Relaxed surfaces of Fe5AuPt4 (P4/m)

Miller indices refer to the conventional cell with roughly a = 6.1 Å, c = 3.8 Å. A slab's termination, or an adsorbate's site, needn't be the most stable one. Unless it was free, the lattice is the bulk crystal's, which may come from another functional.

A (211) slab (5 Au, 25 Fe and 20 Pt atoms, net moment 90 μB), relaxed in r2SCAN:
50
Lattice="7.1816 0 0 3.1925 8.8676 0 0 0 23.1584" pbc="T T F"
Fe 1.232 0.561 7.042
Fe 7.395 5.858 7.034
Fe 9.633 7.819 7.023
Fe 3.402 2.36 7.08
Fe 5.473 4.154 7.053
Au 2.833 5.088 7.079
Pt 4.927 6.823 7.242
Pt 5.886 1.537 7.273
Pt 8.005 3.239 7.265
Pt 7.008 8.593 7.285
Pt 2.204 1.611 9.264
Pt 4.272 3.414 9.267
Pt 6.351 5.177 9.28
Au 8.402 6.972 9.308
Pt 3.306 8.726 9.281
Fe 4.788 0.785 9.444
Fe 3.829 6.041 9.449
Fe 5.808 7.79 9.441
Fe 6.85 2.502 9.468
Fe 1.746 4.247 9.452
Fe 0.606 1.344 11.546
Fe 2.72 3.162 11.526
Au 3.193 0.466 11.579
Pt 5.267 2.25 11.582
Pt 7.339 4.019 11.575
Fe 4.789 4.9 11.579
Pt 2.238 5.781 11.583
Fe 6.857 6.637 11.632
Pt 4.31 7.549 11.577
Fe 8.971 8.455 11.612
Fe 1.597 0.147 13.714
Fe 3.769 2.009 13.717
Fe 5.749 3.758 13.71
Fe 7.832 5.552 13.706
Fe 2.728 7.297 13.691
Au 1.175 2.828 13.85
Pt 6.272 1.074 13.878
Pt 3.227 4.622 13.879
Pt 5.306 6.386 13.892
Pt 7.374 8.188 13.895
Pt 2.57 1.207 15.874
Pt 4.651 2.976 15.917
Pt 8.754 6.56 15.893
Pt 3.691 8.262 15.885
Fe 5.153 0.371 16.117
Fe 7.126 1.98 16.135
Fe 2.182 3.942 16.124
Au 6.744 4.712 16.079
Fe 4.105 5.646 16.106
Fe 6.175 7.44 16.079

A (100) slab (2 Au, 10 Fe and 8 Pt atoms, net moment 35.2 μB), relaxed in r2SCAN with the first 8 atoms held:
20
Lattice="3.7847 0 0 0 6.1034 0 0 0 25.813" pbc="T T F"
Pt 0 1.225 10.777
Fe 1.892 5.49 11.323
Pt 0 3.667 11.988
Fe 1.892 1.89 12.6
Au 0 0 13.213
Fe 1.892 4.213 13.827
Pt 0 2.436 14.439
Fe 1.892 0.614 15.103
Au 0 0.014 7.122
Fe 1.892 4.164 7.896
Pt 0 2.477 8.308
Fe 1.892 0.684 8.975
Pt 0 4.88 9.562
Fe 1.892 3.029 10.114
Pt 0 4.905 15.622
Fe 1.892 3.051 16.272
Pt 0 1.138 16.979
Fe 1.892 5.458 17.445
Pt 0 3.658 17.996
Fe 1.892 2.008 18.462

A (110) slab (6 Au, 30 Fe and 24 Pt atoms, net moment 105.7 μB), relaxed in r2SCAN:
60
Lattice="7.5695 0 0 0 8.6315 0 0 0 27.1673" pbc="T T F"
Au 0.008 4.316 7.125
Fe 1.9 0.192 7.382
Pt 7.541 1.744 8.015
Pt 3.831 1.743 8.084
Fe 1.866 6.051 8.195
Fe 5.696 6.161 8.188
Pt 3.755 7.723 8.741
Fe 1.916 3.363 8.849
Pt 0.021 7.77 8.775
Fe 5.651 3.445 8.874
Fe 5.685 0.894 9.606
Pt 3.788 5.131 9.606
Fe 1.897 0.963 9.659
Pt 7.558 5.191 9.723
Fe 1.91 6.867 10.511
Fe 5.654 6.865 10.512
Pt 3.815 2.616 10.611
Pt 7.534 2.611 10.602
Au 3.79 0.006 11.41
Au 7.565 0.009 11.415
Fe 1.898 4.32 11.421
Fe 5.668 4.351 11.457
Fe 1.895 1.776 12.348
Pt 3.781 6.05 12.268
Pt 0.002 6.056 12.286
Fe 5.673 1.766 12.372
Pt 0.001 3.467 13.155
Pt 3.783 3.469 13.161
Fe 1.892 7.734 13.203
Fe 5.676 7.723 13.204
Pt 3.786 0.849 14.012
Pt 7.568 0.847 14.006
Fe 1.891 5.225 13.963
Fe 5.677 5.213 13.965
Fe 1.889 2.55 14.795
Fe 5.68 2.54 14.82
Pt 3.786 6.892 14.881
Pt 7.566 6.898 14.9
Fe 1.883 8.597 15.71
Fe 5.682 8.627 15.746
Au 0.005 4.31 15.757
Au 3.78 4.307 15.752
Pt 0.03 1.7 16.556
Pt 3.749 1.705 16.565
Fe 1.87 6.082 16.655
Fe 5.695 6.081 16.657
Pt 3.773 7.756 17.444
Fe 5.681 3.353 17.508
Fe 1.9 3.421 17.561
Pt 0.003 7.816 17.561
Fe 1.867 0.871 18.293
Fe 5.701 0.953 18.318
Pt 3.806 5.177 18.392
Pt 7.54 5.225 18.427
Fe 1.912 6.786 18.979
Fe 5.651 6.897 18.972
Pt 0.046 2.573 19.083
Pt 3.756 2.572 19.152
Fe 5.685 4.124 19.786
Au 3.793 0 20.042

A (111) slab (8 Au, 40 Fe and 32 Pt atoms, net moment 143.1 μB), relaxed in r2SCAN:
80
Lattice="7.1816 0 0 3.1925 13.7982 0 0 0 25.6022" pbc="T T F"
Au 6.934 0.23 7.216
Fe 4.464 1.146 7.527
Fe 2.454 7.935 7.55
Pt 1.866 1.89 7.817
Pt 7.032 8.763 7.853
Fe 6.48 2.707 7.96
Fe 4.558 9.452 8.002
Pt 3.944 3.526 8.45
Pt 9.196 10.351 8.376
Fe 1.43 4.28 8.497
Fe 6.665 11.144 8.535
Pt 4.165 11.959 8.803
Pt 6.101 5.125 8.882
Fe 3.665 6.031 8.968
Fe 8.861 12.79 9.091
Pt 8.283 6.695 9.295
Pt 6.335 13.586 9.265
Fe 0.636 0.627 9.709
Fe 5.745 7.562 9.652
Au 5.169 1.516 10.028
Au 3.164 8.412 10.029
Fe 2.556 2.209 10.255
Fe 7.75 9.142 10.263
Pt 7.286 3.165 10.467
Pt 5.273 10.072 10.499
Fe 2.772 10.993 10.822
Fe 4.805 4.112 10.85
Pt 2.209 4.829 10.988
Pt 7.368 11.734 11.039
Fe 6.823 5.702 11.378
Fe 4.81 12.588 11.351
Pt 4.238 6.537 11.66
Pt 9.424 13.435 11.678
Fe 3.659 0.382 11.965
Fe 8.845 7.29 11.981
Pt 1.114 1.311 12.233
Pt 6.288 8.215 12.234
Fe 5.815 2.147 12.592
Fe 3.784 9.067 12.591
Au 3.204 2.998 12.787
Au 8.368 9.899 12.815
Fe 7.788 3.831 13.011
Fe 5.757 10.75 13.01
Pt 5.284 4.683 13.368
Pt 3.276 11.586 13.369
Fe 2.727 5.607 13.621
Fe 7.913 12.515 13.637
Pt 7.334 6.361 13.942
Pt 5.34 13.261 13.925
Fe 4.749 7.196 14.224
Fe 6.762 0.309 14.251
Pt 4.204 1.163 14.563
Pt 2.181 8.068 14.614
Fe 1.619 1.905 14.78
Fe 6.767 8.785 14.752
Pt 6.299 2.826 15.103
Pt 4.286 9.733 15.135
Fe 3.822 3.756 15.339
Fe 9.017 10.688 15.347
Au 1.226 4.485 15.573
Au 6.403 11.381 15.574
Fe 3.754 12.27 15.893
Fe 5.827 5.335 15.95
Pt 3.289 6.202 16.307
Pt 8.43 13.11 16.337
Fe 2.711 0.108 16.511
Fe 7.907 6.867 16.634
Pt 5.471 7.773 16.72
Pt 0.225 0.939 16.799
Fe 4.907 1.753 17.067
Fe 2.96 8.618 17.105
Pt 2.376 2.547 17.226
Pt 7.628 9.371 17.152
Fe 7.014 3.445 17.6
Fe 5.092 10.191 17.642
Pt 4.54 4.135 17.749
Pt 9.706 11.008 17.785
Fe 1.936 4.963 18.052
Fe 7.108 11.752 18.075
Au 4.638 12.668 18.386
